Relaxed structures from a DFT study of Ru(Me-amd)2(CO)2 adsorbed on Ru(0001) precovered with 5.0 H per nm²

They can include metastable forms and reference structures, such as a clean host or a free molecule. Learned potentials proposed many of the starting structures, and made any amorphous part.

A slab (C10H26N4O2Ru101), relaxed in rev-vdW-DF2 with the first 50 atoms held:
143
Lattice="13.5531 0 0 -6.7765 11.7373 0 0 0 27.5" pbc="T T F"
Ru 0 1.565 6
Ru 2.711 1.565 6
Ru 5.421 1.565 6
Ru 8.132 1.565 6
Ru 10.842 1.565 6
Ru -1.355 3.912 6
Ru 1.355 3.912 6
Ru 4.066 3.912 6
Ru 6.777 3.912 6
Ru 9.487 3.912 6
Ru -2.711 6.26 6
Ru 0 6.26 6
Ru 2.711 6.26 6
Ru 5.421 6.26 6
Ru 8.132 6.26 6
Ru -4.066 8.607 6
Ru -1.355 8.607 6
Ru 1.355 8.607 6
Ru 4.066 8.607 6
Ru 6.776 8.607 6
Ru -5.421 10.955 6
Ru -2.711 10.955 6
Ru 0 10.955 6
Ru 2.711 10.955 6
Ru 5.421 10.955 6
Ru 1.355 0.782 8.138
Ru 4.066 0.782 8.138
Ru 6.777 0.782 8.138
Ru 9.487 0.782 8.138
Ru 12.198 0.782 8.138
Ru 0 3.13 8.138
Ru 2.711 3.13 8.138
Ru 5.421 3.13 8.138
Ru 8.132 3.13 8.138
Ru 10.843 3.13 8.138
Ru -1.355 5.477 8.138
Ru 1.355 5.477 8.138
Ru 4.066 5.477 8.138
Ru 6.777 5.477 8.138
Ru 9.487 5.477 8.138
Ru -2.711 7.825 8.138
Ru 0 7.825 8.138
Ru 2.711 7.825 8.138
Ru 5.421 7.825 8.138
Ru 8.132 7.825 8.138
Ru -4.066 10.172 8.138
Ru -1.355 10.172 8.138
Ru 1.355 10.172 8.138
Ru 4.066 10.172 8.138
Ru 6.777 10.172 8.138
Ru 1.348 3.908 10.25
Ru 0.006 1.571 10.259
Ru 2.71 1.568 10.273
Ru 5.425 1.562 10.277
Ru 8.129 1.564 10.268
Ru 10.843 1.569 10.264
Ru -1.361 3.915 10.27
Ru 4.057 3.91 10.272
Ru 6.781 3.899 10.254
Ru 9.49 3.924 10.271
Ru 8.13 6.25 10.251
Ru -2.719 6.259 10.266
Ru -0.002 6.258 10.267
Ru 2.706 6.258 10.274
Ru 5.433 6.273 10.27
Ru -4.049 8.608 10.253
Ru -1.358 8.61 10.268
Ru 1.359 8.609 10.27
Ru 4.093 8.591 10.296
Ru 6.771 8.592 10.261
Ru 2.71 10.949 10.266
Ru -5.423 10.961 10.259
Ru -2.706 10.95 10.268
Ru 0.003 10.952 10.254
Ru 5.415 10.957 10.272
Ru 1.374 0.781 12.343
Ru 4.053 0.77 12.349
Ru 6.79 0.752 12.35
Ru 9.493 0.777 12.336
Ru 2.694 3.118 12.335
Ru 8.149 3.108 12.335
Ru 10.822 3.124 12.343
Ru -1.356 5.495 12.343
Ru 1.329 5.469 12.334
Ru -2.698 7.824 12.339
Ru 0.006 7.826 12.341
Ru -4.045 10.21 12.327
Ru 1.337 10.182 12.327
Ru 6.789 10.227 12.333
Ru 12.182 0.787 12.36
Ru 0.008 3.141 12.39
Ru 5.426 3.098 12.354
Ru 4.006 5.443 12.353
Ru 6.771 5.437 12.376
Ru 9.449 5.512 12.42
Ru 2.672 7.844 12.365
Ru 8.175 7.824 12.361
Ru -1.334 10.182 12.351
Ru 4.033 10.194 12.366
Ru 5.432 7.816 12.589
H 0.013 1.558 13.423
H 6.794 2.326 13.414
H 4.046 2.357 13.425
H -1.376 3.947 13.416
H 1.337 7.035 13.449
H -2.7 9.398 13.419
H 10.837 0.011 13.463
H 4.033 8.636 13.474
C 5.367 6.088 13.906
C 7.02 8.657 13.858
O 7.054 9.782 14.436
O 4.375 5.565 14.48
N 9.049 5.628 14.535
Ru 7.118 6.796 14.709
H 8.457 3.608 14.764
H 10.174 3.913 15.118
C 9.155 4.325 15.225
H -1.892 5.728 15.167
C 9.712 6.615 15.315
H 6.257 3.644 15.378
H -1.881 7.462 15.549
C -2.408 6.515 15.733
N 8.861 7.507 15.691
H -4.113 9.516 15.732
H 4.035 8.485 15.872
H 5.439 9.585 15.902
N 5.921 7.575 16.223
H 8.909 4.432 16.294
N 6.552 5.489 16.328
C 6.233 4.072 16.394
C -4.376 8.705 16.434
C 5.006 8.689 16.36
H 5.225 3.887 16.79
H -2.341 6.286 16.811
C 5.724 6.403 16.83
H 6.966 3.519 17.004
H 8.287 9.019 16.993
H -3.538 8.543 17.128
H 3.697 6.002 17.366
H 4.824 8.901 17.426
C 4.669 6.161 17.862
H 4.901 5.279 18.47
H 4.569 7.029 18.526

A slab (C10H26N4O2Ru101), relaxed in rev-vdW-DF2 with the first 50 atoms held:
143
Lattice="13.5531 0 0 -6.7765 11.7373 0 0 0 27.5" pbc="T T F"
Ru 0 1.565 6
Ru 2.711 1.565 6
Ru 5.421 1.565 6
Ru 8.132 1.565 6
Ru 10.842 1.565 6
Ru -1.355 3.912 6
Ru 1.355 3.912 6
Ru 4.066 3.912 6
Ru 6.777 3.912 6
Ru 9.487 3.912 6
Ru -2.711 6.26 6
Ru 0 6.26 6
Ru 2.711 6.26 6
Ru 5.421 6.26 6
Ru 8.132 6.26 6
Ru -4.066 8.607 6
Ru -1.355 8.607 6
Ru 1.355 8.607 6
Ru 4.066 8.607 6
Ru 6.776 8.607 6
Ru -5.421 10.955 6
Ru -2.711 10.955 6
Ru 0 10.955 6
Ru 2.711 10.955 6
Ru 5.421 10.955 6
Ru 1.355 0.782 8.138
Ru 4.066 0.782 8.138
Ru 6.777 0.782 8.138
Ru 9.487 0.782 8.138
Ru 12.198 0.782 8.138
Ru 0 3.13 8.138
Ru 2.711 3.13 8.138
Ru 5.421 3.13 8.138
Ru 8.132 3.13 8.138
Ru 10.843 3.13 8.138
Ru -1.355 5.477 8.138
Ru 1.355 5.477 8.138
Ru 4.066 5.477 8.138
Ru 6.777 5.477 8.138
Ru 9.487 5.477 8.138
Ru -2.711 7.825 8.138
Ru 0 7.825 8.138
Ru 2.711 7.825 8.138
Ru 5.421 7.825 8.138
Ru 8.132 7.825 8.138
Ru -4.066 10.172 8.138
Ru -1.355 10.172 8.138
Ru 1.355 10.172 8.138
Ru 4.066 10.172 8.138
Ru 6.777 10.172 8.138
Ru 6.786 3.899 10.247
Ru 0.004 1.568 10.267
Ru 2.708 1.567 10.287
Ru 5.42 1.567 10.264
Ru 8.133 1.561 10.271
Ru 10.849 1.568 10.276
Ru -1.363 3.917 10.269
Ru 1.354 3.906 10.252
Ru 4.064 3.909 10.265
Ru 9.482 3.924 10.269
Ru -2.717 6.258 10.265
Ru 0.003 6.253 10.271
Ru 2.702 6.261 10.271
Ru 5.436 6.272 10.269
Ru 8.13 6.251 10.254
Ru -4.051 8.61 10.252
Ru -1.356 8.608 10.274
Ru 1.364 8.608 10.276
Ru 4.095 8.591 10.292
Ru 6.773 8.595 10.26
Ru -2.71 10.95 10.261
Ru 2.714 10.949 10.273
Ru -5.428 10.962 10.257
Ru 0.001 10.954 10.267
Ru 5.411 10.956 10.273
Ru 1.37 0.765 12.345
Ru 4.09 0.765 12.348
Ru 5.446 3.094 12.33
Ru 8.132 3.11 12.315
Ru 10.833 3.146 12.336
Ru 4.001 5.45 12.342
Ru -1.356 5.492 12.323
Ru 1.312 5.468 12.341
Ru -2.713 7.817 12.339
Ru 2.713 7.855 12.349
Ru -4.047 10.21 12.324
Ru 6.779 10.232 12.341
Ru 6.768 0.803 12.351
Ru 9.479 0.786 12.37
Ru 12.186 0.786 12.366
Ru 2.708 3.12 12.362
Ru -0.013 3.161 12.378
Ru 6.768 5.424 12.375
Ru 9.459 5.502 12.424
Ru 0.008 7.806 12.371
Ru 8.177 7.829 12.363
Ru -1.364 10.182 12.376
Ru 1.365 10.167 12.376
Ru 4.039 10.154 12.351
Ru 5.415 7.822 12.54
H 8.12 0.033 13.429
H -1.361 2.379 13.424
H 1.35 2.376 13.42
H 4.1 2.354 13.421
H 1.347 7.009 13.435
H -2.738 9.408 13.427
H -0.007 9.385 13.42
H 4.084 11.726 13.43
C 5.332 6.117 13.878
C 7.012 8.655 13.856
O 7.03 9.774 14.444
O 4.338 5.604 14.466
N 9.028 5.597 14.522
H 8.424 3.575 14.719
Ru 7.097 6.785 14.692
H 10.139 3.869 15.098
C 9.121 4.285 15.196
H -1.923 5.661 15.158
H 6.227 3.634 15.262
C 9.693 6.573 15.312
H -1.886 7.401 15.513
H 4.169 8.565 15.529
C -2.424 6.464 15.718
N 8.845 7.465 15.694
H -4.222 9.496 15.744
H 5.5 9.593 16.11
N 5.887 7.537 16.202
C 6.186 4.032 16.293
H 8.859 4.378 16.264
N 6.511 5.448 16.275
C 4.97 8.651 16.29
C -4.392 8.659 16.443
H 5.169 3.838 16.663
H -2.345 6.25 16.798
C 5.674 6.353 16.783
H 6.905 3.456 16.897
H -3.497 8.523 17.069
H 8.302 8.918 17.075
H 3.643 5.922 17.286
H 4.502 8.688 17.285
C 4.607 6.081 17.796
H 4.844 5.187 18.384
H 4.492 6.929 18.482

A slab (C10H26N4O2Ru101), relaxed in rev-vdW-DF2 with the first 50 atoms held:
143
Lattice="13.5531 0 0 -6.7765 11.7373 0 0 0 27.5" pbc="T T F"
Ru 0 1.565 6
Ru 2.711 1.565 6
Ru 5.421 1.565 6
Ru 8.132 1.565 6
Ru 10.842 1.565 6
Ru -1.355 3.912 6
Ru 1.355 3.912 6
Ru 4.066 3.912 6
Ru 6.777 3.912 6
Ru 9.487 3.912 6
Ru -2.711 6.26 6
Ru 0 6.26 6
Ru 2.711 6.26 6
Ru 5.421 6.26 6
Ru 8.132 6.26 6
Ru -4.066 8.607 6
Ru -1.355 8.607 6
Ru 1.355 8.607 6
Ru 4.066 8.607 6
Ru 6.776 8.607 6
Ru -5.421 10.955 6
Ru -2.711 10.955 6
Ru 0 10.955 6
Ru 2.711 10.955 6
Ru 5.421 10.955 6
Ru 1.355 0.782 8.138
Ru 4.066 0.782 8.138
Ru 6.777 0.782 8.138
Ru 9.487 0.782 8.138
Ru 12.198 0.782 8.138
Ru 0 3.13 8.138
Ru 2.711 3.13 8.138
Ru 5.421 3.13 8.138
Ru 8.132 3.13 8.138
Ru 10.843 3.13 8.138
Ru -1.355 5.477 8.138
Ru 1.355 5.477 8.138
Ru 4.066 5.477 8.138
Ru 6.777 5.477 8.138
Ru 9.487 5.477 8.138
Ru -2.711 7.825 8.138
Ru 0 7.825 8.138
Ru 2.711 7.825 8.138
Ru 5.421 7.825 8.138
Ru 8.132 7.825 8.138
Ru -4.066 10.172 8.138
Ru -1.355 10.172 8.138
Ru 1.355 10.172 8.138
Ru 4.066 10.172 8.138
Ru 6.777 10.172 8.138
Ru 1.352 3.912 10.246
Ru 6.783 3.897 10.246
Ru 8.131 6.251 10.249
Ru 0.005 1.57 10.264
Ru 2.704 1.572 10.277
Ru 5.419 1.566 10.272
Ru 8.135 1.563 10.265
Ru 10.85 1.57 10.275
Ru -1.36 3.914 10.275
Ru 4.06 3.907 10.271
Ru 9.482 3.923 10.271
Ru -2.717 6.256 10.262
Ru 0 6.257 10.276
Ru 2.704 6.258 10.271
Ru 5.434 6.273 10.267
Ru -4.051 8.608 10.251
Ru -1.359 8.606 10.262
Ru 1.36 8.605 10.266
Ru 4.097 8.592 10.294
Ru 6.772 8.592 10.261
Ru -5.425 10.963 10.263
Ru -2.707 10.952 10.273
Ru 0.001 10.954 10.27
Ru 2.712 10.951 10.271
Ru 5.416 10.956 10.27
Ru 1.368 0.783 12.325
Ru 2.683 3.121 12.341
Ru 5.448 3.11 12.334
Ru 8.119 3.112 12.315
Ru 10.838 3.146 12.339
Ru 4.004 5.44 12.347
Ru -1.354 5.485 12.325
Ru 1.313 5.463 12.341
Ru -2.708 7.823 12.336
Ru 0.008 7.836 12.343
Ru -4.057 10.2 12.33
Ru 1.347 10.156 12.347
Ru 6.791 10.235 12.344
Ru 4.048 0.79 12.374
Ru 6.788 0.795 12.377
Ru 9.486 0.776 12.364
Ru 12.201 0.793 12.365
Ru 0.007 3.148 12.355
Ru 6.77 5.422 12.374
Ru 9.463 5.499 12.419
Ru 2.678 7.849 12.362
Ru 8.178 7.825 12.362
Ru -1.345 10.147 12.378
Ru 4.041 10.182 12.365
Ru 5.435 7.812 12.597
H 8.121 0.028 13.434
H 10.869 -0.001 13.442
H -1.335 2.369 13.424
H 4.048 2.36 13.42
H 1.336 7.032 13.441
H -2.708 9.365 13.43
H -1.355 11.734 13.406
H 4.048 8.627 13.487
C 5.363 6.088 13.892
C 7.027 8.64 13.868
O 7.057 9.762 14.45
O 4.369 5.572 14.474
N 9.055 5.578 14.521
H 8.444 3.557 14.708
Ru 7.134 6.762 14.7
H 10.164 3.844 15.077
H -1.892 5.633 15.133
H 6.256 3.604 15.236
C 9.147 4.262 15.186
C 9.729 6.548 15.309
H -1.846 7.362 15.535
C -2.389 6.423 15.714
N 8.887 7.446 15.692
H -4.225 9.486 15.748
H 4.09 8.458 15.891
H 5.51 9.529 16.008
N 5.949 7.499 16.241
C 6.216 3.99 16.272
H 8.892 4.348 16.256
N 6.557 5.403 16.271
C -4.346 8.637 16.442
C 5.051 8.621 16.412
H 5.197 3.802 16.639
H -2.312 6.176 16.788
C 5.736 6.308 16.804
H 6.929 3.4 16.87
H -3.424 8.515 17.029
H 8.368 8.868 17.112
H 3.705 5.896 17.311
H 4.846 8.783 17.483
C 4.673 6.034 17.82
H 4.898 5.129 18.396
H 4.57 6.878 18.514

A slab (C10H26N4O2Ru101), relaxed in rev-vdW-DF2 with the first 50 atoms held:
143
Lattice="13.5531 0 0 -6.7765 11.7373 0 0 0 27.5" pbc="T T F"
Ru 0 1.565 6
Ru 2.711 1.565 6
Ru 5.421 1.565 6
Ru 8.132 1.565 6
Ru 10.842 1.565 6
Ru -1.355 3.912 6
Ru 1.355 3.912 6
Ru 4.066 3.912 6
Ru 6.777 3.912 6
Ru 9.487 3.912 6
Ru -2.711 6.26 6
Ru 0 6.26 6
Ru 2.711 6.26 6
Ru 5.421 6.26 6
Ru 8.132 6.26 6
Ru -4.066 8.607 6
Ru -1.355 8.607 6
Ru 1.355 8.607 6
Ru 4.066 8.607 6
Ru 6.776 8.607 6
Ru -5.421 10.955 6
Ru -2.711 10.955 6
Ru 0 10.955 6
Ru 2.711 10.955 6
Ru 5.421 10.955 6
Ru 1.355 0.782 8.138
Ru 4.066 0.782 8.138
Ru 6.777 0.782 8.138
Ru 9.487 0.782 8.138
Ru 12.198 0.782 8.138
Ru 0 3.13 8.138
Ru 2.711 3.13 8.138
Ru 5.421 3.13 8.138
Ru 8.132 3.13 8.138
Ru 10.843 3.13 8.138
Ru -1.355 5.477 8.138
Ru 1.355 5.477 8.138
Ru 4.066 5.477 8.138
Ru 6.777 5.477 8.138
Ru 9.487 5.477 8.138
Ru -2.711 7.825 8.138
Ru 0 7.825 8.138
Ru 2.711 7.825 8.138
Ru 5.421 7.825 8.138
Ru 8.132 7.825 8.138
Ru -4.066 10.172 8.138
Ru -1.355 10.172 8.138
Ru 1.355 10.172 8.138
Ru 4.066 10.172 8.138
Ru 6.777 10.172 8.138
Ru 6.786 3.897 10.246
Ru 0.004 1.569 10.268
Ru 2.706 1.567 10.288
Ru 5.418 1.567 10.264
Ru 8.133 1.563 10.27
Ru 10.848 1.569 10.276
Ru -1.364 3.916 10.269
Ru 1.353 3.908 10.256
Ru 4.064 3.908 10.267
Ru 9.482 3.924 10.269
Ru -2.716 6.257 10.265
Ru 0 6.255 10.274
Ru 2.704 6.258 10.271
Ru 5.434 6.271 10.268
Ru 8.131 6.252 10.25
Ru -4.051 8.61 10.253
Ru -1.358 8.608 10.268
Ru 1.36 8.606 10.265
Ru 4.096 8.592 10.294
Ru 6.774 8.593 10.261
Ru -2.707 10.95 10.266
Ru 2.711 10.95 10.272
Ru -5.424 10.961 10.26
Ru 0.004 10.954 10.264
Ru 5.415 10.957 10.271
Ru 1.368 0.765 12.347
Ru 4.084 0.766 12.35
Ru 6.767 0.786 12.349
Ru 5.449 3.092 12.33
Ru 8.129 3.11 12.317
Ru 10.833 3.144 12.336
Ru 4.002 5.442 12.346
Ru -1.35 5.487 12.324
Ru 1.312 5.477 12.342
Ru -2.7 7.826 12.338
Ru 0.003 7.828 12.343
Ru -4.039 10.21 12.328
Ru 1.331 10.164 12.346
Ru 6.788 10.236 12.342
Ru 9.479 0.78 12.366
Ru 12.185 0.782 12.365
Ru 2.707 3.122 12.364
Ru -0.013 3.159 12.379
Ru 6.77 5.422 12.373
Ru 9.463 5.501 12.421
Ru 2.678 7.849 12.362
Ru 8.178 7.825 12.362
Ru -1.341 10.171 12.351
Ru 4.043 10.181 12.365
Ru 5.434 7.811 12.593
H 8.091 0.013 13.43
H -1.362 2.379 13.422
H 1.35 2.376 13.421
H 4.103 2.351 13.422
H 1.338 7.042 13.448
H -2.705 9.396 13.427
H 4.083 11.731 13.449
H 4.046 8.629 13.486
C 5.363 6.086 13.892
C 7.024 8.641 13.865
O 7.051 9.762 14.448
O 4.37 5.57 14.473
N 9.059 5.583 14.522
H 8.454 3.562 14.713
Ru 7.134 6.762 14.699
H 10.173 3.853 15.08
H -1.888 5.646 15.141
H 6.255 3.604 15.232
C 9.155 4.269 15.189
C 9.729 6.558 15.309
H -1.848 7.379 15.526
C -2.388 6.44 15.715
N 8.884 7.453 15.69
H -4.212 9.49 15.739
H 4.087 8.452 15.899
H 5.507 9.525 16.007
N 5.95 7.496 16.241
C 6.224 3.989 16.269
H 8.901 4.356 16.259
N 6.562 5.402 16.27
C -4.352 8.647 16.437
C 5.051 8.617 16.415
H 5.208 3.798 16.644
H -2.31 6.205 16.791
C 5.74 6.304 16.805
H 6.943 3.398 16.86
H -3.442 8.522 17.041
H 8.353 8.891 17.09
H 3.713 5.879 17.316
H 4.851 8.78 17.486
C 4.681 6.027 17.823
H 4.914 5.127 18.403
H 4.572 6.873 18.514

A slab (C10H26N4O2Ru101), relaxed in rev-vdW-DF2 with the first 50 atoms held:
143
Lattice="13.5531 0 0 -6.7765 11.7373 0 0 0 27.5" pbc="T T F"
Ru 0 1.565 6
Ru 2.711 1.565 6
Ru 5.421 1.565 6
Ru 8.132 1.565 6
Ru 10.842 1.565 6
Ru -1.355 3.912 6
Ru 1.355 3.912 6
Ru 4.066 3.912 6
Ru 6.777 3.912 6
Ru 9.487 3.912 6
Ru -2.711 6.26 6
Ru 0 6.26 6
Ru 2.711 6.26 6
Ru 5.421 6.26 6
Ru 8.132 6.26 6
Ru -4.066 8.607 6
Ru -1.355 8.607 6
Ru 1.355 8.607 6
Ru 4.066 8.607 6
Ru 6.776 8.607 6
Ru -5.421 10.955 6
Ru -2.711 10.955 6
Ru 0 10.955 6
Ru 2.711 10.955 6
Ru 5.421 10.955 6
Ru 1.355 0.782 8.138
Ru 4.066 0.782 8.138
Ru 6.777 0.782 8.138
Ru 9.487 0.782 8.138
Ru 12.198 0.782 8.138
Ru 0 3.13 8.138
Ru 2.711 3.13 8.138
Ru 5.421 3.13 8.138
Ru 8.132 3.13 8.138
Ru 10.843 3.13 8.138
Ru -1.355 5.477 8.138
Ru 1.355 5.477 8.138
Ru 4.066 5.477 8.138
Ru 6.777 5.477 8.138
Ru 9.487 5.477 8.138
Ru -2.711 7.825 8.138
Ru 0 7.825 8.138
Ru 2.711 7.825 8.138
Ru 5.421 7.825 8.138
Ru 8.132 7.825 8.138
Ru -4.066 10.172 8.138
Ru -1.355 10.172 8.138
Ru 1.355 10.172 8.138
Ru 4.066 10.172 8.138
Ru 6.777 10.172 8.138
Ru -0.005 1.563 10.258
Ru 2.71 1.562 10.274
Ru 5.42 1.564 10.252
Ru 8.13 1.559 10.272
Ru 10.847 1.562 10.256
Ru -1.354 3.912 10.283
Ru 1.356 3.912 10.271
Ru 4.067 3.914 10.274
Ru 6.777 3.91 10.278
Ru 9.487 3.912 10.28
Ru -2.708 6.257 10.259
Ru 0.003 6.26 10.268
Ru 2.711 6.266 10.256
Ru 5.416 6.255 10.263
Ru 8.132 6.264 10.264
Ru -4.065 8.602 10.275
Ru -1.356 8.606 10.276
Ru 1.356 8.602 10.264
Ru 4.064 8.607 10.275
Ru 6.779 8.607 10.27
Ru -5.419 10.961 10.262
Ru -2.711 10.954 10.283
Ru 0.005 10.959 10.268
Ru 2.707 10.958 10.27
Ru 5.422 10.957 10.276
Ru 1.34 0.803 12.35
Ru 12.198 0.792 12.331
Ru 2.715 3.127 12.337
Ru 4.043 5.482 12.35
Ru 0.016 7.832 12.332
Ru 2.7 7.823 12.334
Ru 5.424 7.819 12.346
Ru 8.121 7.823 12.332
Ru 6.779 10.175 12.346
Ru 4.076 0.809 12.356
Ru 6.757 0.794 12.351
Ru 9.502 0.795 12.352
Ru 0.02 3.102 12.354
Ru 5.406 3.108 12.354
Ru 8.136 3.103 12.358
Ru 10.842 3.095 12.356
Ru -1.342 5.484 12.369
Ru 1.376 5.481 12.35
Ru 6.777 5.49 12.372
Ru 9.481 5.486 12.371
Ru -2.709 7.811 12.376
Ru 1.359 10.148 12.35
Ru -4.082 10.165 12.384
Ru -1.328 10.171 12.352
Ru 4.062 10.174 12.351
H 2.691 0.026 13.414
H -2.706 4.714 13.414
H 0.026 4.703 13.418
H 5.398 4.712 13.414
H 8.131 4.716 13.427
H -2.706 9.412 13.401
H 5.412 9.391 13.426
H 1.357 11.732 13.408
H -2.725 7.556 14.682
H -4.851 9.684 14.915
H 7.027 7.104 14.984
H -0.441 9.372 15.25
H -1.089 7.299 15.357
H -1.239 10.949 15.397
H 7.03 9.946 15.476
C -2.155 7.333 15.645
C -5.473 9.909 15.823
H -2.475 6.321 15.936
C 6.658 7.254 16.017
H 5.856 8.005 15.961
C -0.843 10.095 15.972
H -5.184 10.916 16.157
H 6.227 6.305 16.356
H -0.011 10.467 16.588
N -2.442 8.259 16.679
C -1.911 9.482 16.823
C 7.761 7.73 16.906
N 8.284 8.962 16.87
H 7.4 5.167 17.633
H 5.227 0.223 17.687
N 8.395 7.022 17.839
N -2.48 10.073 17.869
C 8.071 5.707 18.319
Ru -3.788 8.517 18.322
H 8.992 5.114 18.428
C -2.15 11.369 18.396
H 3.706 0.192 18.617
H 7.591 5.753 19.313
H -1.585 11.281 19.341
C -2.631 7.68 19.533
C -4.808 9.199 19.729
O -1.945 7.108 20.27
O -5.414 9.671 20.596

A slab (H8Ru100), relaxed in rev-vdW-DF2 with the first 50 atoms held:
108
Lattice="13.5531 0 0 -6.7765 11.7373 0 0 0 27.5" pbc="T T F"
Ru 0 1.565 6
Ru 2.711 1.565 6
Ru 5.421 1.565 6
Ru 8.132 1.565 6
Ru 10.842 1.565 6
Ru -1.355 3.912 6
Ru 1.355 3.912 6
Ru 4.066 3.912 6
Ru 6.777 3.912 6
Ru 9.487 3.912 6
Ru -2.711 6.26 6
Ru 0 6.26 6
Ru 2.711 6.26 6
Ru 5.421 6.26 6
Ru 8.132 6.26 6
Ru -4.066 8.607 6
Ru -1.355 8.607 6
Ru 1.355 8.607 6
Ru 4.066 8.607 6
Ru 6.776 8.607 6
Ru -5.421 10.955 6
Ru -2.711 10.955 6
Ru 0 10.955 6
Ru 2.711 10.955 6
Ru 5.421 10.955 6
Ru 1.355 0.782 8.138
Ru 4.066 0.782 8.138
Ru 6.777 0.782 8.138
Ru 9.487 0.782 8.138
Ru 12.198 0.782 8.138
Ru 0 3.13 8.138
Ru 2.711 3.13 8.138
Ru 5.421 3.13 8.138
Ru 8.132 3.13 8.138
Ru 10.843 3.13 8.138
Ru -1.355 5.477 8.138
Ru 1.355 5.477 8.138
Ru 4.066 5.477 8.138
Ru 6.777 5.477 8.138
Ru 9.487 5.477 8.138
Ru -2.711 7.825 8.138
Ru 0 7.825 8.138
Ru 2.711 7.825 8.138
Ru 5.421 7.825 8.138
Ru 8.132 7.825 8.138
Ru -4.066 10.172 8.138
Ru -1.355 10.172 8.138
Ru 1.355 10.172 8.138
Ru 4.066 10.172 8.138
Ru 6.777 10.172 8.138
Ru 0.005 1.567 10.275
Ru 2.711 1.563 10.283
Ru 5.414 1.568 10.267
Ru 8.129 1.567 10.271
Ru 10.845 1.568 10.272
Ru -1.36 3.913 10.272
Ru 1.356 3.908 10.258
Ru 4.071 3.914 10.272
Ru 6.785 3.911 10.263
Ru 9.481 3.916 10.267
Ru -2.711 6.256 10.265
Ru 0 6.258 10.273
Ru 2.711 6.258 10.273
Ru 5.421 6.257 10.27
Ru 8.133 6.26 10.272
Ru -4.064 8.607 10.278
Ru -1.362 8.609 10.27
Ru 1.355 8.603 10.265
Ru 4.073 8.605 10.257
Ru 6.78 8.606 10.27
Ru -5.425 10.954 10.262
Ru -2.709 10.95 10.268
Ru 0.003 10.954 10.267
Ru 2.711 10.952 10.275
Ru 5.42 10.951 10.268
Ru 6.765 0.786 12.347
Ru 8.137 3.134 12.334
Ru -1.359 5.483 12.334
Ru 1.356 5.475 12.349
Ru 4.074 5.47 12.336
Ru 6.773 5.479 12.329
Ru 9.486 5.48 12.333
Ru -0.003 7.825 12.347
Ru 8.122 7.817 12.335
Ru 1.33 10.163 12.348
Ru 6.798 10.175 12.332
Ru 1.358 0.747 12.358
Ru 4.083 0.767 12.354
Ru 9.475 0.788 12.37
Ru 12.204 0.759 12.374
Ru 2.717 3.143 12.376
Ru 5.445 3.136 12.35
Ru -0.01 3.151 12.375
Ru 10.823 3.157 12.353
Ru -2.71 7.805 12.354
Ru 2.712 7.827 12.372
Ru 5.448 7.807 12.357
Ru -4.079 10.183 12.351
Ru -1.345 10.172 12.353
Ru 4.075 10.161 12.375
H 8.102 0.016 13.428
H -1.357 2.369 13.411
H 1.352 2.376 13.413
H 4.091 2.361 13.419
H 1.36 7.039 13.437
H 4.083 8.585 13.438
H -2.716 9.385 13.417
H 4.088 11.725 13.436
